Relaxed surfaces of La5Pb3 (P63/mcm)

Miller indices refer to the conventional cell with roughly a = 9.7 Å, c = 7.0 Å. A slab's termination, or an adsorbate's site, needn't be the most stable one. Unless it was free, the lattice is the bulk crystal's, which may come from another functional.

A (11-22) slab (40 La and 24 Pb atoms, net moment 22.1 μB), relaxed in r2SCAN+rVV10:
64
Lattice="11.8809 0 0 0 16.7596 0 0 0 25.5551" pbc="T T F"
Pb 8.303 0 8.166
La 2.012 2.096 8.332
Pb 7.141 5.163 8.322
Pb 7.141 11.597 8.322
La 2.012 14.663 8.332
La 9.625 3.036 8.399
La 3.806 5.463 8.413
La 3.806 11.297 8.413
La 9.625 13.724 8.399
Pb 0.525 5.038 8.823
La 7.075 8.38 8.768
Pb 0.525 11.722 8.823
La 0.773 8.38 8.928
Pb 11.415 0 9.151
La 6.034 2.144 9.28
La 6.034 14.616 9.28
Pb 3.969 8.38 10.194
La 9.902 6.197 10.719
La 9.902 10.562 10.719
Pb 3.512 3.223 11.073
Pb 3.512 13.536 11.073
La 11.875 2.701 11.352
La 5.904 5.638 11.388
La 5.904 11.121 11.388
La 11.875 14.059 11.352
La 8.89 0 11.538
La 3.036 0 11.552
Pb 8.469 3.26 11.692
Pb 8.469 13.499 11.692
La 2.069 6.173 11.959
La 2.069 10.587 11.959
Pb 7.881 8.38 12.118
Pb 0.18 0 13.437
La 5.991 2.207 13.596
La 5.991 14.553 13.596
Pb 11.473 5.12 13.863
Pb 11.473 11.64 13.863
La 5.024 8.38 14.003
La 11.052 8.38 14.017
La 2.157 2.741 14.167
La 8.067 5.679 14.203
La 8.067 11.081 14.203
La 2.157 14.018 14.167
Pb 4.549 5.156 14.482
Pb 4.549 11.603 14.482
La 10.04 2.183 14.836
La 10.04 14.577 14.836
Pb 4.092 0 15.361
La 2.027 6.236 16.275
La 2.027 10.524 16.275
Pb 8.527 8.38 16.404
La 7.287 0 16.627
Pb 7.535 3.342 16.732
Pb 7.535 13.418 16.732
La 0.986 0 16.788
La 4.255 2.917 17.142
La 4.255 13.842 17.142
Pb 0.92 3.217 17.233
La 10.317 5.344 17.156
La 6.049 6.283 17.223
La 6.049 10.476 17.223
La 10.317 11.416 17.156
Pb 0.92 13.543 17.233
Pb 11.639 8.38 17.389

A (10-10) slab (20 La and 12 Pb atoms, net moment 11.7 μB), relaxed in r2SCAN+rVV10 with the first 12 atoms held:
32
Lattice="6.8941 0 0 0 9.6762 0 0 0 30.2213" pbc="T T F"
La 5.171 3.58 11.843
La 1.724 6.096 11.843
Pb 5.171 1.133 14.021
La 1.724 2.323 14.021
La 5.171 7.353 14.021
Pb 1.724 8.544 14.021
La 5.171 3.58 16.2
La 1.724 6.096 16.2
La 0 0 16.815
La 3.447 0 16.815
Pb 1.724 2.985 17.231
Pb 5.171 6.691 17.231
La 1.724 1.362 8.02
La 5.171 8.315 8.02
La 0 4.838 8.519
La 3.447 4.838 8.519
Pb 5.171 1.85 8.679
Pb 1.724 7.826 8.679
Pb 1.724 3.016 10.864
Pb 5.171 6.66 10.864
La 0 0 11.18
La 3.447 0 11.18
Pb 5.171 1.876 19.364
Pb 1.724 7.8 19.364
La 0 4.838 19.571
La 3.447 4.838 19.571
La 1.724 1.285 20.092
La 5.171 8.392 20.092
Pb 1.724 3.494 22.354
Pb 5.171 6.182 22.354
La 5.171 3.028 22.534
La 1.724 6.648 22.534

A (22-41) slab (50 La and 30 Pb atoms, net moment 26.4 μB), relaxed in r2SCAN+rVV10:
80
Lattice="16.7596 0 0 8.3798 14.6123 0 0 0 27.053" pbc="T T F"
Pb 11.613 9.307 8.14
Pb 21.96 9.346 8.209
La 14.003 14.26 8.2
La 8.398 8.905 8.364
Pb 8.467 5.276 8.715
La 10.8 12.429 8.684
La 22.495 12.568 8.699
La 5.81 3.083 8.938
La 10.929 2.821 8.966
La 14.554 8.967 9.445
Pb 8.309 0.971 9.527
La 19.01 8.929 9.455
La 5.509 6.418 9.79
La 11.357 6.442 9.779
Pb 3.178 1.011 9.942
Pb 13.662 1.03 10.081
La 16.818 12.266 10.154
Pb 13.555 11.958 10.424
La 14.438 4.345 10.536
Pb 20.01 11.884 10.467
La 19.1 4.409 10.577
Pb 8.317 11.782 10.677
La 16.781 0.664 10.998
Pb 8.419 7.419 11.328
La 5.794 9.66 11.508
La 10.969 9.72 11.454
La 10.731 0.336 11.745
La 6.098 0.396 11.901
La 8.412 3.928 11.864
Pb 5.188 3.86 12.231
Pb 11.631 3.854 12.165
Pb 13.549 7.535 12.216
Pb 19.983 7.508 12.213
La 11.132 13.001 12.546
La 22.415 13.007 12.594
Pb 16.742 3.677 12.744
La 16.759 7.128 12.809
La 14.6 10.935 13.262
La 18.89 10.966 13.286
La 2.759 1.678 13.493
La 14 1.623 13.56
La 6.249 6.948 13.767
La 10.54 6.979 13.791
La 8.38 10.786 14.244
Pb 8.397 14.236 14.309
La 14.008 4.913 14.507
La 19.484 4.907 14.459
Pb 11.591 10.379 14.837
Pb 21.916 10.406 14.84
Pb 19.952 14.054 14.822
Pb 13.509 14.059 14.888
La 10.661 2.905 15.152
La 16.728 13.985 15.189
La 6.029 2.966 15.308
La 19.346 8.254 15.545
La 14.171 8.194 15.599
Pb 16.721 10.495 15.726
La 16.738 2.637 16.055
Pb 16.822 6.132 16.376
La 22.8 13.504 16.476
La 10.701 13.569 16.517
Pb 5.129 6.029 16.586
Pb 11.584 5.956 16.629
La 8.322 5.647 16.899
Pb 3.097 2.271 16.972
Pb 13.582 2.29 17.111
La 13.782 11.472 17.274
La 19.631 11.496 17.263
Pb 8.451 2.331 17.526
La 10.586 8.947 17.608
La 6.129 8.985 17.598
La 10.949 0.218 18.115
La 5.831 0.481 18.087
Pb 16.673 12.638 18.338
La 19.405 5.346 18.354
La 14.34 5.485 18.369
La 16.742 9.009 18.689
Pb 19.939 8.567 18.844
La 11.136 3.654 18.853
Pb 13.527 8.607 18.913

A (10-12) slab (40 La and 24 Pb atoms, net moment 15.8 μB), relaxed in r2SCAN+rVV10:
64
Lattice="9.6762 0 0 0 18.1222 0 0 0 27.6452" pbc="T T F"
Pb 1.669 6.089 8.008
Pb 3.169 15.15 8.008
La 0.167 8.896 8.347
La 4.671 17.957 8.347
La 8.372 5.112 8.542
La 6.143 14.173 8.542
Pb 5.847 3.057 8.995
Pb 8.667 12.118 8.995
La 2.49 3.266 9.339
La 4.683 6.331 9.267
La 2.348 12.327 9.339
La 0.155 15.392 9.267
La 8.426 1.305 10.137
La 6.088 10.367 10.137
Pb 1.87 0.169 10.235
Pb 2.968 9.23 10.235
Pb 7.749 7.543 10.717
Pb 6.765 16.604 10.717
La 1.175 6.5 11.451
La 3.663 15.561 11.451
La 4.839 1.261 11.722
La -0.001 10.322 11.722
Pb 3.726 4.594 12.219
La 7.111 4.58 12.186
La 7.404 13.641 12.186
Pb 1.112 13.655 12.219
La 4.866 7.806 12.719
La 9.648 16.867 12.719
La 1.26 2.584 13.108
La 3.578 11.645 13.108
Pb 7.79 1.639 13.478
Pb 6.725 10.7 13.478
Pb 1.887 8.852 14.167
Pb 2.952 17.913 14.167
La 8.416 7.907 14.537
La 6.099 16.968 14.537
La 4.81 2.685 14.926
La 0.028 11.746 14.926
Pb 5.95 5.897 15.426
Pb 8.564 14.958 15.426
La 2.566 5.911 15.459
La 2.273 14.972 15.459
La 0.001 0.168 15.924
La 4.837 9.229 15.924
La 8.501 3.991 16.194
La 6.013 13.052 16.194
Pb 1.927 2.948 16.928
Pb 2.911 12.009 16.928
Pb 6.708 1.26 17.41
Pb 7.806 10.321 17.41
La 3.588 0.124 17.508
La 1.25 9.185 17.508
La 7.186 7.224 18.307
La 7.329 16.285 18.307
La 4.993 4.159 18.378
La 9.521 13.221 18.378
Pb 3.829 7.434 18.65
Pb 1.009 16.495 18.65
La 1.305 5.379 19.103
La 3.534 14.44 19.103
La 9.509 1.594 19.298
La 5.005 10.656 19.298
Pb 8.007 4.402 19.637
Pb 6.508 13.463 19.637

A (11-21) slab (30 La and 18 Pb atoms, net moment 13.9 μB), relaxed in r2SCAN+rVV10:
48
Lattice="11.8809 0 0 0.0601 11.8808 0 0 0 27.5206" pbc="T T F"
La 11.704 7.613 8.149
La 1.092 4.292 8.204
La 4.539 1.049 8.302
La 8.014 8.076 9.136
Pb 9.917 5.209 9.2
Pb 5.43 10.052 9.333
La 9.84 1.762 9.653
Pb 10.495 10.283 9.673
Pb 1.563 1.492 9.766
La 2.037 9.931 9.783
Pb 2.076 6.581 10.282
Pb 6.589 2.122 10.434
La 3.994 3.987 10.979
La 7.911 11.082 11.621
La 0.086 3.978 11.727
La 11.093 7.874 11.848
La 3.913 0.038 11.866
La 8.037 4.905 11.858
La 4.956 8.05 11.881
La 0.017 0.058 12.66
Pb 9.44 2.119 13.138
Pb 2.071 9.426 13.24
Pb 2.547 2.564 13.697
La 2.074 6.012 13.74
La 5.987 2.009 13.781
Pb 5.514 5.457 13.824
Pb 6.05 10.475 14.281
Pb 10.502 5.901 14.383
La 8.044 7.962 14.86
La 3.165 11.851 15.639
La 8.849 0.147 15.673
La 0.024 3.115 15.663
La 4.148 7.982 15.655
La 7.974 4.042 15.794
La 0.21 8.819 15.899
La 4.067 4.034 16.542
Pb 1.472 5.898 17.087
Pb 5.985 1.439 17.239
La 6.084 9.97 17.737
Pb 6.498 6.528 17.755
Pb 9.507 9.618 17.848
La 10.101 6.258 17.868
Pb 2.691 9.849 18.188
Pb 10.024 2.811 18.321
La 0.107 11.825 18.385
La 3.522 6.971 19.218
La 6.969 3.728 19.317
La 8.238 0.407 19.371

A (21-32) slab (50 La and 30 Pb atoms, net moment 29.1 μB), relaxed in r2SCAN+rVV10:
80
Lattice="11.8809 0 0 3.8802 20.1739 0 0 0 27.8472" pbc="T T F"
Pb 1.658 5.877 8.168
La 6.648 20.152 8.587
La 11.944 3.168 8.836
La 4.013 3.661 8.798
La 6.161 13.605 8.751
La 3.897 8.045 8.905
Pb 6.178 10.353 8.85
Pb 9.143 14.744 9.128
Pb 6.85 16.956 9.537
La 10.219 17.868 9.5
La 8.095 7.661 9.581
Pb 5.749 1.029 9.785
La 11.899 8.455 9.768
Pb 13.36 17.577 10.253
La 7.877 3.527 10.385
La 8.887 11.62 10.354
La 3.085 11.66 10.408
Pb 10.453 5.561 10.716
Pb 5.537 5.88 10.931
La 11.843 14.696 10.943
La 4.076 15.624 10.97
Pb 2.04 2.067 11.137
La 15.634 19.717 11.123
La 2.12 5.45 11.43
Pb 2.442 8.833 11.949
La 5.89 9.21 12.044
Pb 5.837 12.735 12.045
La 7.77 19.311 11.96
La 7.861 0.109 12.242
La 7.898 15.268 12.307
Pb 9.313 9.117 12.407
La 4.847 3.103 12.763
La 10.902 3.174 12.933
Pb 10.377 17.299 12.995
Pb 13.938 13.619 13.172
La 7.874 6.121 13.347
La 11.9 10.99 13.293
La 11.794 7.01 13.542
La 13.797 17.031 13.549
Pb 5.287 17.64 13.475
La 1.904 0.87 14.298
La 3.907 10.89 14.305
Pb 10.414 0.26 14.373
La 7.827 11.779 14.5
La 3.801 6.91 14.554
Pb 1.763 4.281 14.675
Pb 5.324 0.602 14.852
La 4.799 14.727 14.915
La 10.854 14.797 15.084
Pb 6.388 8.783 15.441
La 7.803 2.632 15.54
La 7.84 17.791 15.605
Pb 9.864 5.165 15.803
La 9.811 8.69 15.803
Pb 13.259 9.067 15.898
La 11.811 18.763 15.887
La 13.581 12.45 16.417
Pb 13.661 15.833 16.71
La 3.947 18.357 16.725
La 11.625 2.276 16.877
La 3.858 3.205 16.905
Pb 10.164 12.02 16.916
Pb 5.248 12.339 17.131
La 12.616 6.24 17.44
La 6.814 6.281 17.493
La 7.824 14.373 17.462
Pb 2.341 0.323 17.594
La 3.802 9.445 18.079
Pb 9.952 16.871 18.062
La 5.482 0.033 18.347
Pb 8.851 0.944 18.31
La 7.606 10.239 18.266
Pb 6.558 3.156 18.719
La 11.804 9.855 18.942
Pb 9.523 7.547 18.997
La 11.688 14.239 19.049
La 3.757 14.732 19.011
La 9.54 4.295 19.096
La 12.933 17.922 19.26
Pb 14.043 12.024 19.679

A (11-20) slab (30 La and 18 Pb atoms, net moment 17.6 μB), relaxed in r2SCAN+rVV10:
48
Lattice="6.8941 0 0 0 16.7596 0 0 0 30.1543" pbc="T T F"
La 0.035 13.961 8.044
La 3.412 13.961 8.044
Pb 1.724 16.638 8.877
La 5.171 5.727 9.206
La 5.171 10.832 9.153
Pb 1.724 11.59 9.521
Pb 1.724 5.396 9.681
La 5.171 0.127 9.939
La 1.724 8.453 10.476
Pb 5.171 13.749 10.872
La 1.724 2.422 10.983
Pb 5.171 3.148 10.954
Pb 5.171 8.332 11.261
La 1.724 14.671 11.513
La 3.469 11.21 12.557
La 6.872 11.21 12.557
La 3.47 5.597 12.739
La 6.871 5.597 12.739
Pb 1.724 8.413 13.767
La 5.171 2.133 13.961
La 5.171 14.586 13.992
Pb 1.724 3.126 14.345
Pb 1.724 13.526 14.566
La 5.171 8.41 14.868
La 1.724 16.729 15.286
Pb 5.171 11.613 15.589
Pb 5.171 5.253 15.809
La 1.724 6.246 16.193
La 1.724 10.553 16.163
Pb 5.171 16.726 16.387
La 0.023 2.783 17.415
La 3.424 2.783 17.415
La 0.022 13.929 17.598
La 3.425 13.929 17.598
La 5.171 10.469 18.641
Pb 1.724 0.048 18.893
Pb 1.724 5.232 19.201
La 5.171 5.958 19.171
Pb 1.724 11.39 19.282
La 5.171 16.686 19.678
La 1.724 8.253 20.215
Pb 5.171 2.983 20.473
Pb 5.171 13.55 20.633
La 1.724 2.653 20.948
La 1.724 14.307 21.001
Pb 5.171 8.502 21.277
La 3.482 11.178 22.11
La 6.859 11.178 22.11

A (21-31) slab (40 La and 24 Pb atoms, net moment 21.4 μB), relaxed in r2SCAN+rVV10 with the first 28 atoms held:
64
Lattice="11.8809 0 0 4.0605 16.3479 0 0 0 26.387" pbc="T T F"
La 3.976 7.769 10.978
La 10.001 14.916 11.275
Pb 13.432 14.421 11.463
La 7.049 4.773 11.726
La 8.025 8.927 11.669
Pb 5.492 11.005 11.709
La 11.857 0.715 11.84
La 12.833 4.869 11.783
Pb 6.569 14.985 11.8
Pb 10.51 11.569 12.046
La 13.941 11.074 12.234
La 4.025 1.872 12.531
La 7.941 0.979 12.714
Pb 10.019 6.591 12.811
Pb 1.983 7.872 13.576
La 4.06 13.484 13.673
La 7.977 12.59 13.856
La 9.941 3.389 14.153
Pb 1.491 2.894 14.341
La 12.025 13.748 14.547
La 11.049 9.594 14.604
Pb 9.492 15.826 14.587
Pb 6.509 3.458 14.678
La 3.976 5.536 14.718
La 4.952 9.69 14.661
Pb 10.45 0.042 14.924
La 6.061 15.895 15.112
La 8.025 6.693 15.409
Pb 9.986 14.682 8.038
La 7.9 3.674 8.085
La 12.09 2.973 8.398
La 5.975 9.682 8.404
Pb 9.354 9.721 8.738
Pb 13.172 6.045 8.827
La 3.247 0.138 8.903
La 8.653 0.09 8.925
La 11.832 12.125 8.935
La 3.938 4.213 8.983
Pb 6.402 6.51 9.053
Pb 2.774 10.329 9.078
La 9.81 6.341 9.251
La 7.941 12.541 9.707
La 4.17 13.365 9.703
Pb 5.999 1.816 9.97
La 11.968 8.642 10.564
Pb 9.847 3.09 10.702
Pb 14.035 11.373 15.685
La 11.914 5.821 15.823
Pb 6.002 12.647 16.417
La 7.831 1.098 16.684
La 4.06 1.921 16.68
La 2.191 8.122 17.136
Pb 9.227 4.134 17.309
Pb 5.599 7.953 17.334
La 8.064 10.25 17.404
La 12.05 2.338 17.452
La 8.754 14.325 17.484
La 15.229 14.373 17.462
Pb 2.647 4.742 17.649
Pb 10.71 8.418 17.56
La 6.026 4.781 17.983
La 11.792 11.49 17.989
La 4.101 10.789 18.302
Pb 6.076 16.129 18.349
